Relaxed structures: F-43m BP(100) on Pmc21 ScAlN2(010) [wurtzite (10-10)]

6 cells of BP(100) on 4 of ScAlN2(010), with [011] along [100]; the film is strained by +3.8% and +2.8% in the plane and −1.8% along its normal. The learned potential PET-MAD placed the film on the substrate, for up to three pairs of terminations. DFT then relaxed up to 6 Å on each side of the interface, with the rest of the substrate held and the rest of the film rigid, and the same atoms of each slab alone.

The strained slab of F-43m BP(100) alone (60 B and 60 P atoms), relaxed in r2SCAN+rVV10:
120
Lattice="-6.6435 0 0 -3.3217 -9.8678 0 0 0 34.56" pbc="T T F"
B -6.582 -7.166 6.966
B -3.26 -3.877 6.967
B -6.582 -0.588 6.966
P -6.581 -8.93 7.142
P -3.261 -8.691 7.142
P -3.26 -5.641 7.142
P -6.582 -5.402 7.142
P -6.581 -2.352 7.141
P -3.261 -2.113 7.143
B -8.243 -8.808 8.364
B -4.921 -8.809 8.365
B -8.243 -5.519 8.365
B -4.921 -5.52 8.364
B -4.921 -2.23 8.364
B -1.599 -2.23 8.364
P -8.253 -7.164 9.478
P -4.91 -7.164 9.478
P -4.932 -3.875 9.478
P -1.589 -3.874 9.477
P -4.91 -0.585 9.478
P -1.61 -0.585 9.478
B -6.582 -7.165 10.588
B -3.26 -7.164 10.598
B -6.582 -3.875 10.598
B -3.26 -3.875 10.587
B -6.582 -0.585 10.587
B -3.26 -0.586 10.598
P -6.582 -8.808 11.713
P -3.26 -8.809 11.713
P -6.582 -5.521 11.713
P -3.26 -5.518 11.712
P -6.582 -2.229 11.712
P -3.26 -2.231 11.713
B -8.243 -8.809 12.829
B -4.921 -8.809 12.829
B -8.243 -5.52 12.829
B -4.921 -5.52 12.829
B -4.921 -2.231 12.829
B -1.6 -2.231 12.829
P -8.243 -7.164 13.944
P -4.921 -7.164 13.944
P -4.921 -3.874 13.944
P -1.599 -3.874 13.944
P -4.921 -0.585 13.944
P -1.599 -0.585 13.944
B -6.582 -7.164 15.053
B -3.26 -7.164 15.053
B -6.582 -3.875 15.053
B -3.26 -3.875 15.053
B -6.582 -0.586 15.053
B -3.26 -0.586 15.053
P -6.582 -8.808 16.168
P -3.26 -8.808 16.168
P -6.582 -5.519 16.168
P -3.26 -5.519 16.168
P -6.582 -2.23 16.168
P -3.26 -2.23 16.168
B -8.243 -8.809 17.277
B -4.921 -8.809 17.277
B -8.243 -5.52 17.277
B -4.921 -5.52 17.277
B -4.921 -2.231 17.277
B -1.6 -2.231 17.277
P -8.243 -7.164 18.392
P -4.921 -7.164 18.392
P -4.921 -3.874 18.392
P -1.599 -3.874 18.392
P -4.921 -0.585 18.392
P -1.599 -0.585 18.392
B -6.582 -7.164 19.501
B -3.26 -7.164 19.501
B -6.582 -3.875 19.501
B -3.26 -3.875 19.501
B -6.582 -0.586 19.501
B -3.26 -0.586 19.501
P -6.582 -8.808 20.616
P -3.26 -8.808 20.616
P -6.582 -5.519 20.616
P -3.26 -5.519 20.616
P -6.582 -2.23 20.616
P -3.26 -2.23 20.616
B -8.243 -8.809 21.724
B -4.921 -8.809 21.724
B -8.243 -5.52 21.724
B -4.921 -5.52 21.724
B -4.921 -2.231 21.724
B -1.6 -2.231 21.724
P -8.243 -7.164 22.839
P -4.921 -7.164 22.839
P -4.921 -3.874 22.839
P -1.599 -3.874 22.839
P -4.921 -0.585 22.839
P -1.599 -0.585 22.839
B -6.581 -7.163 23.942
B -3.259 -3.874 23.942
B -6.581 -0.585 23.942
B -3.26 -7.163 23.95
B -6.582 -3.874 23.95
B -3.26 -0.585 23.95
P -6.581 -8.796 25.053
P -3.258 -8.818 25.054
P -6.58 -5.528 25.054
P -3.259 -5.507 25.053
P -6.581 -2.217 25.053
P -3.258 -2.239 25.054
B -8.242 -8.804 26.179
B -4.921 -8.809 26.178
B -8.242 -5.519 26.178
B -4.92 -5.515 26.179
B -4.921 -2.23 26.178
B -1.598 -2.226 26.179
P -8.141 -7.162 27.368
P -5.016 -7.162 27.357
P -4.82 -3.873 27.368
P -1.694 -3.872 27.357
P -5.016 -0.583 27.357
P -1.498 -0.584 27.368
B -3.258 -7.162 27.619
B -6.579 -3.872 27.619
B -3.258 -0.583 27.619

The interface (32 Al, 60 B, 64 N, 60 P and 32 Sc atoms), relaxed in r2SCAN+rVV10:
248
Lattice="-6.6435 0 0 -3.3217 -9.8678 0 0 0 60.48" pbc="T T F"
Sc -6.649 -4.965 7.336
Sc -3.327 -4.965 7.336
Sc -6.649 -0.031 7.336
Sc -3.327 -0.031 7.336
N -6.65 -7.006 7.361
N -3.328 -7.006 7.361
N -6.65 -2.072 7.361
N -3.328 -2.072 7.361
Al -8.311 -7.435 8.198
Al -4.989 -7.435 8.198
Al -4.989 -2.501 8.198
Al -1.668 -2.501 8.198
N -8.311 -9.357 8.343
N -4.989 -9.357 8.343
N -4.989 -4.423 8.343
N -1.667 -4.423 8.343
N -8.31 -6.898 10.012
N -4.988 -6.898 10.012
N -4.988 -1.964 10.012
N -1.666 -1.964 10.012
Al -8.309 -5.023 10.132
Al -4.988 -5.023 10.132
Al -4.988 -0.09 10.132
Al -1.666 -0.09 10.132
N -6.648 -9.559 11.037
N -3.326 -9.559 11.037
N -6.648 -4.625 11.037
N -3.326 -4.625 11.037
Sc -6.647 -7.395 11.084
Sc -3.325 -7.395 11.084
Sc -6.647 -2.461 11.084
Sc -3.325 -2.461 11.084
Sc -6.644 -9.865 13.154
Sc -3.322 -9.865 13.154
N -6.644 -7.093 13.201
N -3.322 -7.093 13.201
Sc -6.644 -4.931 13.154
Sc -3.322 -4.931 13.154
N -6.644 -2.159 13.201
N -3.322 -2.159 13.201
Al -8.304 -7.493 14.129
Al -4.983 -7.493 14.129
Al -4.983 -2.559 14.129
Al -1.661 -2.559 14.129
N -8.304 -9.371 14.248
N -4.983 -9.371 14.248
N -4.983 -4.437 14.248
N -1.661 -4.437 14.248
N -8.304 -6.904 15.9
N -4.983 -6.904 15.9
N -4.983 -1.97 15.9
N -1.661 -1.97 15.9
Al -8.304 -5.026 16.019
Al -4.983 -5.026 16.019
Al -4.983 -0.092 16.019
Al -1.661 -0.092 16.019
N -6.644 -9.56 16.946
N -3.322 -9.56 16.946
N -6.644 -4.626 16.946
N -3.322 -4.626 16.946
Sc -6.644 -7.398 16.994
Sc -3.322 -7.398 16.994
Sc -6.644 -2.464 16.994
Sc -3.322 -2.464 16.994
Sc -6.644 -9.865 19.069
Sc -3.322 -9.865 19.069
N -6.644 -7.093 19.117
N -3.322 -7.093 19.117
Sc -6.644 -4.931 19.069
Sc -3.322 -4.931 19.069
N -6.644 -2.159 19.117
N -3.322 -2.159 19.117
Al -8.304 -7.493 20.044
Al -4.983 -7.493 20.044
Al -4.983 -2.559 20.044
Al -1.661 -2.559 20.044
N -8.304 -9.371 20.163
N -4.983 -9.371 20.163
N -4.983 -4.437 20.163
N -1.661 -4.437 20.163
N -8.304 -6.904 21.815
N -4.983 -6.904 21.815
N -4.983 -1.97 21.815
N -1.661 -1.97 21.815
Al -8.304 -5.026 21.934
Al -4.983 -5.026 21.934
Al -4.983 -0.092 21.934
Al -1.661 -0.092 21.934
N -6.644 -9.56 22.861
N -3.322 -9.56 22.861
Sc -6.644 -7.398 22.909
Sc -3.322 -7.398 22.909
N -6.644 -4.626 22.861
N -3.322 -4.626 22.861
Sc -6.644 -2.464 22.909
Sc -3.322 -2.464 22.909
Sc -6.643 -4.987 24.942
Sc -3.321 -9.853 24.961
Sc -6.644 -9.825 25.013
N -6.643 -7.141 25.042
N -3.321 -7.075 25.034
Sc -3.322 -4.928 24.984
N -6.643 -2.124 24.993
N -3.322 -2.138 25.044
Al -5.016 -2.551 25.916
Al -1.627 -2.551 25.916
Al -8.325 -7.495 25.997
Al -4.961 -7.495 25.997
N -5.022 -4.426 26.015
N -1.622 -4.426 26.014
N -8.345 -9.377 26.083
N -4.941 -9.377 26.082
N -1.576 -2.051 27.721
N -5.067 -2.05 27.721
N -8.285 -6.845 27.757
N -4.998 -6.845 27.757
Al -8.245 -4.929 27.793
Al -5.043 -4.931 27.795
Al -1.669 -0.151 27.84
Al -4.975 -0.149 27.842
N -6.643 -9.619 28.535
N -3.322 -4.611 28.586
Sc -3.322 -2.538 28.688
Sc -6.641 -7.632 28.773
N -3.324 -9.859 28.915
Sc -3.319 -6.695 28.914
N -6.646 -4.482 28.864
Sc -6.642 -2.278 28.964
P -3.336 -8.82 30.328
P -6.656 -5.54 30.31
P -3.347 -1.464 31.016
B -9.037 -8.835 32.005
B -4.287 -8.836 32.003
B -7.608 -5.459 31.979
B -5.713 -5.46 31.982
B -4.719 -2.191 32.097
B -1.97 -2.19 32.094
P -8.325 -7.143 32.864
P -5.001 -7.144 32.865
P -5.082 -3.869 32.962
P -1.603 -3.869 32.959
P -5.116 -0.536 33.024
P -1.568 -0.536 33.022
B -6.663 -7.225 34.032
B -3.341 -7.05 34.036
B -3.342 -3.898 34.058
B -3.342 -0.521 34.086
B -6.665 -3.787 34.163
B -6.664 -0.606 34.23
P -6.664 -8.78 35.226
P -3.343 -8.742 35.205
P -6.664 -5.519 35.179
P -3.342 -5.491 35.221
P -3.342 -2.209 35.179
P -6.664 -2.21 35.312
B -8.331 -8.774 36.334
B -4.998 -8.774 36.334
B -8.316 -5.496 36.325
B -5.011 -5.495 36.325
B -4.988 -2.209 36.353
B -1.696 -2.209 36.353
P -8.325 -7.137 37.457
P -5.004 -7.137 37.457
P -5.004 -3.848 37.457
P -1.682 -3.848 37.457
P -5.004 -0.558 37.457
P -1.682 -0.558 37.457
B -6.665 -7.138 38.566
B -3.343 -7.138 38.566
B -6.665 -3.849 38.566
B -3.343 -3.849 38.566
B -6.665 -0.559 38.566
B -3.343 -0.559 38.566
P -6.665 -8.782 39.681
P -3.343 -8.782 39.681
P -6.664 -5.492 39.681
P -3.343 -5.492 39.681
P -6.664 -2.203 39.681
P -3.343 -2.203 39.681
B -8.326 -8.783 40.789
B -5.004 -8.783 40.789
B -8.326 -5.493 40.789
B -5.004 -5.493 40.789
B -5.004 -2.204 40.789
B -1.682 -2.204 40.789
P -8.325 -7.137 41.905
P -5.004 -7.137 41.905
P -5.004 -3.848 41.905
P -1.682 -3.848 41.905
P -5.004 -0.558 41.905
P -1.682 -0.558 41.905
B -6.665 -7.138 43.013
B -3.343 -7.138 43.013
B -6.665 -3.849 43.013
B -3.343 -3.849 43.013
B -6.665 -0.559 43.013
B -3.343 -0.559 43.013
P -6.665 -8.782 44.128
P -3.343 -8.782 44.128
P -6.664 -5.492 44.128
P -3.343 -5.492 44.128
P -6.664 -2.203 44.128
P -3.343 -2.203 44.128
B -8.326 -8.783 45.237
B -5.004 -8.783 45.237
B -8.326 -5.493 45.237
B -5.004 -5.493 45.237
B -5.004 -2.204 45.237
B -1.682 -2.204 45.237
P -8.325 -7.137 46.352
P -5.004 -7.137 46.352
P -5.004 -3.848 46.352
P -1.682 -3.848 46.352
P -5.004 -0.558 46.352
P -1.682 -0.558 46.352
B -6.665 -7.138 47.461
B -3.343 -7.138 47.461
B -6.665 -3.849 47.461
B -3.343 -3.849 47.461
B -6.665 -0.559 47.461
B -3.343 -0.559 47.461
P -6.664 -8.781 48.59
P -3.342 -8.781 48.561
P -6.664 -5.492 48.561
P -3.343 -5.492 48.59
P -6.664 -2.203 48.59
P -3.342 -2.203 48.561
B -8.365 -8.78 49.686
B -4.964 -8.781 49.684
B -8.285 -5.492 49.684
B -5.043 -5.491 49.686
B -4.964 -2.203 49.684
B -1.721 -2.202 49.686
P -8.324 -7.133 50.826
P -5.001 -7.137 50.823
P -5.002 -3.844 50.826
P -1.679 -3.847 50.823
P -5.001 -0.558 50.823
P -1.68 -0.555 50.826
B -6.661 -7.598 51.773
B -3.341 -6.669 51.774
B -3.339 -4.309 51.773
B -6.663 -3.38 51.774
B -6.661 -1.02 51.773
B -3.341 -0.091 51.774
P -6.699 -8.777 53.208
P -3.377 -5.487 53.208
P -6.699 -2.198 53.208

The strained slab of F-43m BP(100) alone (60 B and 60 P atoms), relaxed in r2SCAN+rVV10:
120
Lattice="-6.6435 0 0 -3.3217 -9.8678 0 0 0 35.84" pbc="T T F"
P -3.348 -9.341 6.713
P -6.669 -6.052 6.713
P -3.347 -2.763 6.713
B -8.755 -8.765 7.972
B -4.583 -8.765 7.973
B -7.904 -5.476 7.973
B -5.432 -5.476 7.971
B -4.582 -2.187 7.973
B -2.111 -2.188 7.971
P -8.39 -7.114 8.967
P -4.946 -7.113 8.967
P -5.068 -3.825 8.966
P -1.625 -3.825 8.967
P -4.947 -0.535 8.967
P -1.746 -0.536 8.966
B -6.668 -7.139 10.082
B -3.346 -7.068 10.147
B -6.668 -3.779 10.147
B -3.347 -3.85 10.082
B -6.668 -0.561 10.083
B -3.346 -0.49 10.147
P -3.347 -8.756 11.217
P -6.668 -5.467 11.217
P -3.346 -2.178 11.216
P -6.669 -8.741 11.252
P -3.346 -5.451 11.253
P -6.668 -2.163 11.254
B -8.335 -8.748 12.35
B -5.002 -8.748 12.35
B -8.323 -5.459 12.35
B -5.013 -5.459 12.35
B -5.001 -2.17 12.35
B -1.691 -2.17 12.351
P -8.329 -7.104 13.471
P -5.007 -7.104 13.471
P -5.007 -3.815 13.471
P -1.685 -3.815 13.471
P -5.007 -0.526 13.471
P -1.685 -0.526 13.471
B -6.668 -7.105 14.579
B -3.346 -7.105 14.579
B -6.668 -3.816 14.579
B -3.346 -3.816 14.579
B -6.668 -0.527 14.579
B -3.347 -0.527 14.579
P -6.668 -8.749 15.694
P -3.346 -8.749 15.694
P -6.668 -5.46 15.694
P -3.346 -5.46 15.694
P -6.668 -2.171 15.694
P -3.346 -2.171 15.694
B -8.329 -8.75 16.803
B -5.007 -8.75 16.803
B -8.329 -5.461 16.803
B -5.007 -5.461 16.803
B -5.007 -2.171 16.803
B -1.686 -2.171 16.803
P -8.329 -7.104 17.918
P -5.007 -7.104 17.918
P -5.007 -3.815 17.918
P -1.685 -3.815 17.918
P -5.007 -0.526 17.918
P -1.685 -0.526 17.918
B -6.668 -7.105 19.027
B -3.346 -7.105 19.027
B -6.668 -3.816 19.027
B -3.346 -3.816 19.027
B -6.668 -0.527 19.027
B -3.347 -0.527 19.027
P -6.668 -8.749 20.142
P -3.346 -8.749 20.142
P -6.668 -5.46 20.142
P -3.346 -5.46 20.142
P -6.668 -2.171 20.142
P -3.346 -2.171 20.142
B -8.329 -8.75 21.251
B -5.007 -8.75 21.251
B -8.329 -5.461 21.251
B -5.007 -5.461 21.251
B -5.007 -2.171 21.251
B -1.686 -2.171 21.251
P -8.329 -7.104 22.366
P -5.007 -7.104 22.366
P -5.007 -3.815 22.366
P -1.685 -3.815 22.366
P -5.007 -0.526 22.366
P -1.685 -0.526 22.366
B -6.668 -7.105 23.475
B -3.346 -7.105 23.475
B -6.668 -3.816 23.475
B -3.346 -3.816 23.475
B -6.668 -0.527 23.475
B -3.347 -0.527 23.475
P -6.668 -8.749 24.603
P -3.345 -8.749 24.575
P -6.667 -5.459 24.575
P -3.346 -5.46 24.603
P -6.668 -2.17 24.603
P -3.345 -2.17 24.575
B -8.368 -8.748 25.699
B -4.967 -8.749 25.698
B -8.289 -5.459 25.698
B -5.046 -5.458 25.699
B -4.967 -2.17 25.698
B -1.724 -2.169 25.699
P -8.327 -7.101 26.84
P -5.004 -7.104 26.837
P -5.005 -3.812 26.84
P -1.683 -3.815 26.837
P -5.004 -0.525 26.837
P -1.684 -0.522 26.84
B -6.664 -7.566 27.787
B -3.345 -6.637 27.787
B -3.342 -4.276 27.787
B -6.666 -3.347 27.787
B -6.664 -0.987 27.787
B -3.345 -0.058 27.787
P -6.703 -8.744 29.222
P -3.381 -5.455 29.222
P -6.703 -2.166 29.222
